Relaxed structures: ScPoBr

One point defect at a time was put into ScPoBr: Po-on-Sc antisite; Br vacancy; Po-on-Br antisite. The perfect cell has 24 atoms. In each cell the atoms and the lattice relaxed.

ScPoBr (Pmmn), relaxed in r2SCAN+D3(BJ):
{"group": "Pmmn", "origin": 2, "cell": {"a": 3.989, "b": 5.97, "c": 7.974}, "sites": [["Br", "2b", 0.25, 0.75, 0.3626], ["Po", "2b", 0.25, 0.75, 0.8595], ["Sc", "2a", 0.25, 0.25, 0.8607]]}

ScPoBr (Pmmn), relaxed in rVV10:
{"group": "Pmmn", "origin": 2, "cell": {"a": 4.034, "b": 6.037, "c": 7.942}, "sites": [["Br", "2b", 0.25, 0.75, 0.3678], ["Po", "2b", 0.25, 0.75, 0.8567], ["Sc", "2a", 0.25, 0.25, 0.8579]]}

A neutral Po-on-Sc antisite in ScPoBr (Pmmn), 24-atom cell, spin-polarized, relaxed in r2SCAN+D3(BJ):
{"group": "Fmm2", "cell": {"a": 12.341, "b": 16.123, "c": 15.99}, "sites": [["Br", "8b", 0.25, 0.25, 0.3202], ["Br", "8c", 0, 0.1195, 0.6819], ["Br", "8c", 0, 0.1441, 0.1889], ["Br", "8d", 0.2433, 0, 0.8215], ["Po", "4a", 0, 0, 0.0468], ["Po", "8b", 0.25, 0.25, 0.0686], ["Po", "8c", 0, 0.1274, 0.4272], ["Po", "8c", 0, 0.1382, 0.9274], ["Po", "8d", 0.2368, 0, 0.5687], ["Sc", "4a", 0, 0, 0.5658], ["Sc", "8c", 0, 0.2453, 0.5767], ["Sc", "16e", 0.2409, 0.1252, 0.4313]]}

A neutral Po-on-Sc antisite in ScPoBr (Pmmn), 24-atom cell, spin-polarized, relaxed in rVV10:
{"group": "Fmm2", "cell": {"a": 12.483, "b": 16.266, "c": 15.94}, "sites": [["Br", "8b", 0.25, 0.25, 0.3171], ["Br", "8c", 0, 0.1197, 0.6855], ["Br", "8c", 0, 0.1427, 0.1914], ["Br", "8d", 0.2417, 0, 0.819], ["Po", "4a", 0, 0, 0.0455], ["Po", "8b", 0.25, 0.25, 0.0701], ["Po", "8c", 0, 0.1267, 0.426], ["Po", "8c", 0, 0.1412, 0.925], ["Po", "8d", 0.2364, 0, 0.5701], ["Sc", "4a", 0, 0, 0.5682], ["Sc", "8c", 0, 0.2455, 0.5791], ["Sc", "16e", 0.2412, 0.1252, 0.4299]]}

A neutral Br vacancy in ScPoBr (Pmmn), 24-atom cell, relaxed in r2SCAN+D3(BJ):
{"group": "Fmm2", "cell": {"a": 11.84, "b": 16.168, "c": 15.889}, "sites": [["Br", "4a", 0, 0, 0.5697], ["Br", "8c", 0, 0.2472, 0.5726], ["Br", "16e", 0.2463, 0.1245, 0.4266], ["Po", "4a", 0, 0, 0.3124], ["Po", "4a", 0, 0, 0.8248], ["Po", "8c", 0, 0.2404, 0.8314], ["Po", "16e", 0.2457, 0.124, 0.1738], ["Sc", "8b", 0.25, 0.25, 0.3149], ["Sc", "8c", 0, 0.1214, 0.683], ["Sc", "8c", 0, 0.1436, 0.1959], ["Sc", "8d", 0.2486, 0, 0.3149]]}

A neutral Br vacancy in ScPoBr (Pmmn), 24-atom cell, relaxed in rVV10:
{"group": "Fmm2", "cell": {"a": 11.976, "b": 16.299, "c": 15.838}, "sites": [["Br", "4a", 0, 0, 0.5661], ["Br", "8c", 0, 0.2474, 0.5698], ["Br", "16e", 0.2465, 0.1247, 0.4293], ["Po", "4a", 0, 0, 0.3145], ["Po", "4a", 0, 0, 0.8261], ["Po", "8c", 0, 0.2402, 0.8325], ["Po", "16e", 0.2457, 0.124, 0.1722], ["Sc", "8b", 0.25, 0.25, 0.3162], ["Sc", "8c", 0, 0.1211, 0.6811], ["Sc", "8c", 0, 0.1433, 0.1949], ["Sc", "8d", 0.2485, 0, 0.3162]]}

A neutral Po-on-Br antisite in ScPoBr (Pmmn), 24-atom cell, relaxed in r2SCAN+D3(BJ):
{"group": "Fmm2", "cell": {"a": 11.976, "b": 15.78, "c": 16.283}, "sites": [["Br", "4a", 0, 0, 0.4305], ["Br", "8c", 0, 0.2471, 0.4304], ["Br", "16e", 0.2477, 0.1249, 0.5688], ["Po", "4a", 0, 0, 0.1814], ["Po", "4a", 0, 0, 0.6799], ["Po", "4a", 0, 0, 0.9461], ["Po", "8c", 0, 0.2492, 0.1793], ["Po", "16e", 0.2489, 0.1253, 0.3175], ["Sc", "8b", 0.25, 0.25, 0.1779], ["Sc", "8c", 0, 0.1248, 0.8222], ["Sc", "8c", 0, 0.125, 0.3204], ["Sc", "8d", 0.2492, 0, 0.6784]]}

A neutral Po-on-Br antisite in ScPoBr (Pmmn), 24-atom cell, relaxed in rVV10:
{"group": "Fmm2", "cell": {"a": 12.113, "b": 15.929, "c": 16.228}, "sites": [["Br", "4a", 0, 0, 0.4339], ["Br", "8c", 0, 0.2472, 0.4333], ["Br", "16e", 0.247, 0.1249, 0.5658], ["Po", "4a", 0, 0, 0.1811], ["Po", "4a", 0, 0, 0.6783], ["Po", "4a", 0, 0, 0.9481], ["Po", "8c", 0, 0.2487, 0.1775], ["Po", "16e", 0.2491, 0.1254, 0.319], ["Sc", "8b", 0.25, 0.25, 0.1765], ["Sc", "8c", 0, 0.1251, 0.3224], ["Sc", "8c", 0, 0.1253, 0.823], ["Sc", "8d", 0.249, 0, 0.6771]]}
